Relaxed surfaces of KC3ON4H (C2/c)

Miller indices refer to the conventional cell with roughly a = 16.6 Å, b = 3.6 Å, c = 30.9 Å, beta = 91.0°. A slab's termination, or an adsorbate's site, needn't be the most stable one. Unless it was free, the lattice is the bulk crystal's, which may come from another functional.

A (20-3) slab (48 C, 16 H, 16 K, 64 N and 16 O atoms), relaxed in r2SCAN with the first 60 atoms held:
160
Lattice="3.6373 0 0 1.8186 39.3588 0 0 0 28.3561" pbc="T T F"
C 1.794 27.557 11.87
C 0.286 0.714 12.032
C 4.155 33.791 12.072
N 3.72 35.065 12.05
N 3.116 24.273 12.224
K 1.177 10.111 12.26
N 4.326 16.095 12.265
K 0.462 4.424 12.361
C 2.912 37.838 12.422
O 3.503 1.792 12.507
O 3.771 22.131 12.59
K 3.175 19.499 12.736
C 2.544 25.443 12.674
N 2.949 7.828 12.831
K 2.46 13.812 12.836
N 2.34 39.009 12.872
N 1.735 28.217 13.046
C 4.938 29.491 13.025
C 3.352 23.209 13.065
C 3.662 35.725 13.227
N 4.493 33.229 13.287
H 4.755 32.249 13.37
N 3.202 36.981 13.392
C 0.848 16.459 13.558
N 2.201 5.84 13.922
C 2.594 7.099 13.888
H 2.127 39.091 13.869
N 1.311 17.657 13.968
N 2.314 25.59 13.971
O 4.832 30.194 14.057
O 3.014 10.835 14.299
N 4.132 15.44 14.385
N 3.13 23.373 14.388
N 4.019 35.19 14.434
H 0.308 1.939 14.487
C 4.413 33.931 14.468
C 2.667 24.57 14.798
N 1.384 4.049 14.964
H 2.936 8.781 14.986
C 1.844 5.305 15.129
N 2.674 7.801 15.069
C 3.12 11.539 15.331
N 3.554 12.813 15.31
C 1.533 17.82 15.291
N 0.522 2.021 15.484
K 4.278 27.218 15.52
N 4.767 33.202 15.525
K 1.356 21.53 15.62
C 0.725 15.586 15.682
O 1.953 18.899 15.766
O 5.322 39.237 15.849
C 1.094 3.191 15.934
K 2.281 36.606 15.995
N 1.297 16.757 16.132
N 2.507 24.934 16.091
K 2.996 30.919 16.096
C 0.286 0.957 16.324
N 1.902 5.964 16.306
C 2.336 7.239 16.284
C 3.612 13.473 16.486
N 1.727 1.167 7.573
O 1.15 16.029 7.776
N 3.36 28.238 7.781
H 2.679 6.536 8.005
H 0.806 15.138 8.016
N 2.299 21.476 8.211
C 1.585 0.24 8.275
N 3.918 8.624 8.417
O 2.901 23.794 8.596
C 3.698 28.982 8.613
K 1.198 25.812 8.702
C 0.904 9.71 8.838
N 1.778 17.972 8.772
C 2.922 22.572 8.778
K 3.589 2.848 8.856
C 1.268 16.765 8.851
N 2.76 6.73 8.991
N 3.327 38.549 9.045
N 1.524 10.628 9.194
C 2.727 20.831 9.331
C 3.368 7.918 9.366
N 3.7 13.752 9.382
O 1.794 4.74 9.523
K 2.282 31.881 9.544
N 3.995 29.86 9.558
N 3.575 21.864 9.825
C 2.265 5.846 9.909
C 1.868 18.625 9.947
K 5.008 36.243 9.872
H 4.139 15.212 9.962
N 0.865 16.203 10.013
N 2.468 19.806 10.096
C 3.934 13.068 10.317
C 2.955 38.784 10.329
N 0.595 0.584 10.717
N 3.385 8.238 10.673
N 1.345 28.062 10.675
C 4.532 29.279 10.663
H 3.53 22.107 10.816
O 4.22 33.088 11.019
N 3.196 37.712 11.133
N 2.317 6.173 11.211
C 1.027 16.86 11.199
N 1.489 18.098 11.169
H 3.225 24.152 11.225
O 4.149 12.446 11.35
C 2.868 7.369 11.537
N 2.25 26.307 11.696
N 4.6 30.064 11.791
H 4.154 30.973 11.789
H 2.336 10.056 16.567
N 2.781 10.965 16.565
N 4.069 14.722 16.661
C 4.687 33.661 16.819
O 2.33 28.583 17.006
H 1.406 16.877 17.131
N 4.135 34.857 17.145
N 1.378 3.318 17.223
N 3.307 22.932 17.187
C 2.845 24.17 17.157
O 2.401 7.942 17.337
H 1.712 18.922 17.54
N 0.595 1.086 17.639
C 2.713 11.751 17.693
N 3.164 12.967 17.681
N 1.567 32.791 17.683
C 1.136 2.245 18.027
C 2.115 27.962 18.039
N 4.287 21.223 18.26
N 2.684 24.827 18.343
C 3.687 22.405 18.409
H 2.32 25.818 18.394
C 4.084 35.184 18.447
K 3.189 4.786 18.484
N 1.756 19.166 18.531
K 0.463 9.149 18.812
N 2.176 11.169 18.798
O 3.613 36.29 18.833
C 4.546 20.198 19.025
N 1.881 27.278 18.974
C 1.549 33.112 18.99
N 3.342 30.401 19.162
N 1.508 2.481 19.311
N 4.579 34.299 19.365
C 3.086 24.264 19.505
C 2.723 31.319 19.518
K 1.771 38.182 19.501
C 1.103 18.457 19.578
N 3.597 23.058 19.585
C 1.879 12.047 19.743
K 3.016 15.217 19.654
O 1.083 17.236 19.761
N 2.1 32.405 19.939
C 1.585 1.43 20.081
N 4.117 19.554 20.145
H 2.625 25.891 20.34
H 4.497 34.494 20.351
N 1.542 12.791 20.575
O 2.969 25.001 20.58
N 1.727 0.504 20.783
